Relaxed surfaces of SnMg22Te24 (Pmm2)

Miller indices refer to the conventional cell with roughly a = 9.1 Å, b = 13.7 Å, c = 12.9 Å. A slab's termination, or an adsorbate's site, needn't be the most stable one. Unless it was free, the lattice is the bulk crystal's, which may come from another functional.

A (010) slab (22 Mg, 1 Sn and 24 Te atoms), relaxed in r2SCAN with the first 15 atoms held:
47
Lattice="9.1504 0 0 0 12.8325 0 0 0 25.7614" pbc="T T F"
Sn 0 0.115 11.764
Te 2.4 1.472 11.764
Te 6.751 1.472 11.764
Mg 0 6.428 11.764
Mg 4.575 6.398 11.764
Te 2.294 8.013 11.764
Te 6.856 8.013 11.764
Te 4.575 11.383 13.881
Mg 2.25 3.161 14.035
Mg 6.901 3.161 14.035
Te 4.575 4.733 14.013
Te 0 4.799 14.034
Mg 2.474 9.675 14.01
Mg 6.676 9.675 14.01
Te 0 11.225 14.009
Te 2.327 1.683 7.031
Te 6.823 1.683 7.031
Te 2.283 8.162 7.073
Te 6.867 8.162 7.073
Mg 0 0.47 7.658
Mg 0 6.855 7.745
Mg 4.575 0.299 7.801
Mg 4.575 6.844 7.756
Mg 2.26 3.11 9.398
Mg 6.891 3.11 9.398
Mg 2.451 9.614 9.434
Mg 6.699 9.614 9.434
Te 4.575 4.712 9.527
Te 0 4.757 9.515
Te 0 11.205 9.538
Te 4.575 11.277 9.74
Te 2.286 7.991 16.242
Te 6.865 7.991 16.242
Te 2.316 1.562 16.317
Te 6.834 1.562 16.317
Mg 4.575 12.67 16.325
Mg 0 0.031 16.426
Mg 0 6.375 16.384
Mg 4.575 6.361 16.352
Mg 2.29 3.659 18.089
Mg 6.861 3.659 18.089
Mg 2.326 10.032 18.076
Mg 6.825 10.032 18.076
Te 0 11.305 18.699
Te 0 4.963 18.767
Te 4.575 4.978 18.751
Te 4.575 11.364 18.793

A (100) slab (44 Mg, 2 Sn and 48 Te atoms), relaxed in r2SCAN with the first 47 atoms held:
94
Lattice="12.8325 0 0 0 13.6745 0 0 0 30.3713" pbc="T T F"
Mg 6.398 0 11.735
Te 11.383 2.117 11.735
Te 4.733 2.249 11.735
Mg 6.41 4.518 11.735
Mg 12.73 4.486 11.735
Te 4.841 6.837 11.735
Te 11.22 6.837 11.735
Mg 6.41 9.157 11.735
Mg 12.73 9.189 11.735
Te 4.733 11.425 11.735
Te 11.383 11.558 11.735
Mg 9.675 2.245 13.836
Mg 9.675 11.429 13.836
Te 1.472 0 13.911
Te 8.013 0 14.016
Te 8.032 4.518 14.028
Te 1.587 4.57 14.003
Mg 3.218 6.837 14.017
Mg 9.598 6.837 13.992
Te 1.587 9.105 14.003
Te 8.032 9.157 14.028
Mg 3.161 2.271 14.061
Mg 3.161 11.403 14.061
Sn 0.115 0 16.31
Mg 6.428 0 16.31
Te 11.225 2.245 16.31
Te 4.799 2.27 16.31
Mg 6.422 4.544 16.31
Mg 0.052 4.604 16.31
Te 4.823 6.837 16.31
Te 11.187 6.837 16.31
Mg 0.052 9.07 16.31
Mg 6.422 9.13 16.31
Te 4.799 11.404 16.31
Te 11.225 11.43 16.31
Te 8.013 0 18.605
Mg 3.161 2.271 18.56
Te 8.032 4.518 18.592
Te 1.587 4.57 18.618
Mg 3.218 6.837 18.604
Mg 9.598 6.837 18.629
Te 1.587 9.105 18.618
Te 8.032 9.157 18.592
Mg 3.161 11.403 18.56
Te 1.472 0 18.71
Mg 9.675 2.245 18.785
Mg 9.675 11.429 18.785
Te 4.578 2.265 7.005
Te 4.667 6.837 6.999
Te 11.035 6.837 6.997
Te 4.578 11.41 7.005
Te 11.121 2.21 7.07
Te 11.121 11.464 7.07
Sn 0.062 0 7.333
Mg 5.909 0 7.691
Mg 5.922 4.529 7.699
Mg 12.397 4.592 7.714
Mg 5.922 9.145 7.699
Mg 12.397 9.083 7.714
Mg 3.154 2.224 9.388
Te 8.049 4.505 9.443
Mg 3.252 6.837 9.384
Mg 9.621 6.837 9.411
Te 8.049 9.169 9.443
Mg 3.154 11.451 9.388
Te 8.011 0 9.451
Te 1.617 4.565 9.498
Te 1.617 9.109 9.498
Mg 9.721 2.221 9.577
Mg 9.721 11.454 9.577
Te 1.434 0 9.756
Te 4.752 2.246 20.846
Te 4.861 6.837 20.847
Te 4.752 11.428 20.846
Te 11.375 2.159 20.942
Te 11.204 6.837 20.879
Te 11.375 11.515 20.942
Mg 6.438 0 20.982
Mg 6.431 4.509 20.966
Mg 12.78 4.533 21
Mg 12.78 9.142 21
Mg 6.431 9.166 20.966
Mg 2.535 2.248 22.497
Mg 2.535 11.427 22.497
Mg 2.771 6.837 22.641
Mg 9.256 2.269 22.653
Mg 9.115 6.837 22.674
Mg 9.256 11.406 22.653
Te 1.071 0 22.989
Te 7.885 0 23.323
Te 7.857 4.521 23.329
Te 1.442 4.579 23.34
Te 1.442 9.096 23.34
Te 7.857 9.154 23.329

A (100) slab (44 Mg, 2 Sn and 48 Te atoms), relaxed in r2SCAN with the first 47 atoms held:
94
Lattice="12.8325 0 0 0 13.6745 0 0 0 30.3713" pbc="T T F"
Mg 6.398 0 11.735
Te 11.383 2.117 11.735
Te 4.733 2.249 11.735
Mg 6.41 4.518 11.735
Mg 12.73 4.486 11.735
Te 4.841 6.837 11.735
Te 11.22 6.837 11.735
Mg 6.41 9.157 11.735
Mg 12.73 9.189 11.735
Te 4.733 11.425 11.735
Te 11.383 11.558 11.735
Mg 9.675 2.245 13.836
Mg 9.675 11.429 13.836
Te 1.472 0 13.911
Te 8.013 0 14.016
Te 8.032 4.518 14.028
Te 1.587 4.57 14.003
Mg 3.218 6.837 14.017
Mg 9.598 6.837 13.992
Te 1.587 9.105 14.003
Te 8.032 9.157 14.028
Mg 3.161 2.271 14.061
Mg 3.161 11.403 14.061
Sn 0.115 0 16.31
Mg 6.428 0 16.31
Te 11.225 2.245 16.31
Te 4.799 2.27 16.31
Mg 6.422 4.544 16.31
Mg 0.052 4.604 16.31
Te 4.823 6.837 16.31
Te 11.187 6.837 16.31
Mg 0.052 9.07 16.31
Mg 6.422 9.13 16.31
Te 4.799 11.404 16.31
Te 11.225 11.43 16.31
Te 8.013 0 18.605
Mg 3.161 2.271 18.56
Te 8.032 4.518 18.592
Te 1.587 4.57 18.618
Mg 3.218 6.837 18.604
Mg 9.598 6.837 18.629
Te 1.587 9.105 18.618
Te 8.032 9.157 18.592
Mg 3.161 11.403 18.56
Te 1.472 0 18.71
Mg 9.675 2.245 18.785
Mg 9.675 11.429 18.785
Te 4.583 2.266 7.004
Te 4.672 6.837 7.003
Te 11.039 6.837 6.996
Te 4.583 11.409 7.004
Te 11.121 2.209 7.067
Te 11.121 11.466 7.067
Sn 0.077 0 7.302
Mg 5.911 0 7.689
Mg 5.928 4.529 7.7
Mg 12.397 4.587 7.708
Mg 5.928 9.146 7.7
Mg 12.397 9.087 7.708
Mg 3.154 2.222 9.383
Te 8.052 4.504 9.447
Mg 3.25 6.837 9.383
Mg 9.624 6.837 9.406
Te 8.052 9.17 9.447
Mg 3.154 11.452 9.383
Te 8.012 0 9.453
Te 1.616 4.565 9.498
Te 1.616 9.11 9.498
Mg 9.725 2.218 9.567
Mg 9.725 11.456 9.567
Te 1.437 0 9.739
Te 4.754 2.248 20.847
Te 4.861 6.837 20.848
Te 4.754 11.427 20.847
Te 11.372 2.15 20.942
Te 11.215 6.837 20.876
Te 11.372 11.524 20.942
Mg 6.436 0 20.981
Mg 6.433 4.51 20.967
Mg 12.789 4.524 21.003
Mg 6.433 9.164 20.967
Mg 12.789 9.15 21.003
Mg 2.564 2.243 22.536
Mg 2.564 11.432 22.536
Mg 2.772 6.837 22.644
Mg 9.253 2.262 22.654
Mg 9.126 6.837 22.67
Mg 9.253 11.413 22.654
Te 1.12 0 23.075
Te 7.875 0 23.328
Te 7.864 4.522 23.327
Te 1.446 4.578 23.344
Te 1.446 9.097 23.344
Te 7.864 9.153 23.327

A (111) slab (44 Mg, 2 Sn and 48 Te atoms), relaxed in r2SCAN with the first 36 atoms held:
94
Lattice="15.7609 0 0 5.3126 15.5724 0 0 0 27.4548" pbc="T T F"
Mg 17.066 5.449 11.421
Te 9.22 0.238 11.548
Te 7.944 8.036 11.533
Te 15.84 7.976 11.533
Te 1.476 0.326 11.707
Mg 13.188 7.533 12.346
Mg 11.892 15.388 12.32
Mg 19.939 15.441 12.277
Mg 5.355 7.593 12.416
Te 13.169 2.232 12.632
Te 3.973 10.026 12.619
Te 5.118 2.221 12.653
Te 11.91 10.006 12.655
Mg 10.547 1.779 13.465
Mg 9.264 9.568 13.46
Mg 17.094 9.564 13.467
Te 1.476 4.044 13.732
Te 9.22 4.225 13.72
Te 7.944 12.018 13.702
Te 15.84 12.05 13.752
Mg 14.627 3.813 14.425
Mg 6.58 3.805 14.494
Mg 5.355 11.515 14.553
Mg 13.188 11.607 14.565
Te 5.265 6.238 14.833
Te 13.177 6.189 14.812
Te 19.764 14.048 14.836
Te 11.823 14.065 14.796
Mg 2.573 5.75 15.553
Mg 10.541 5.771 15.635
Mg 9.192 13.576 15.646
Te 2.591 0.526 15.764
Mg 17.066 13.514 15.815
Te 10.505 0.445 15.913
Te 9.24 8.229 15.918
Te 17.104 8.234 15.907
Te 7.425 7.851 7.263
Te 13.644 15.562 7.251
Te 10.837 10.082 8.062
Mg 8.11 10.368 8.113
Te 11.828 1.884 8.223
Te 18.782 9.734 8.158
Te 4.166 2.116 8.286
Mg 5.042 7.927 8.506
Mg 11.304 15.487 8.529
Mg 16.089 14.883 8.656
Mg 9.228 1.889 9.015
Mg 9.699 7.81 9.034
Te 6.535 12.333 9.047
Te 15.81 4.18 9.298
Te 7.887 4.287 9.282
Te 14.803 11.969 9.252
Mg 16.435 9.776 9.5
Mg 1.631 2.023 9.643
Mg 13.173 3.482 10.012
Mg 4.097 11.5 10.013
Mg 12.126 11.354 10.098
Sn 5.428 3.583 10.262
Te 11.75 6.09 10.318
Te 4.024 6.03 10.436
Te 18.419 13.889 10.446
Te 10.637 13.731 10.519
Mg 7.88 13.446 11.129
Mg 9.252 5.588 11.373
Mg 15.897 13.337 11.38
Mg 14.448 7.809 16.76
Sn 5.438 15.449 16.809
Mg 13.146 15.553 16.783
Mg 6.639 7.582 16.898
Te 6.406 2.446 16.968
Te 14.595 2.427 17.021
Te 13.07 10.247 17.012
Te 5.355 10.189 17.115
Mg 11.886 2.231 17.317
Mg 18.346 10.19 17.348
Mg 3.494 1.912 17.905
Mg 10.439 9.766 18.04
Te 2.664 4.579 18.128
Mg 8.049 4.321 18.173
Te 10.754 4.508 18.202
Te 9.334 12.475 18.241
Te 17.155 12.396 18.341
Mg 14.424 12.158 18.405
Mg 6.621 12.255 18.445
Mg 15.767 4.475 18.532
Te 14.578 6.715 19.341
Te 5.239 14.448 19.298
Te 13.363 14.496 19.328
Mg 5.075 3.952 19.442
Te 6.643 6.205 19.424
Mg 10.66 14.664 19.481
Mg 11.856 6.786 19.576
Te 4.248 1.42 20.472
Te 10.299 8.671 20.468
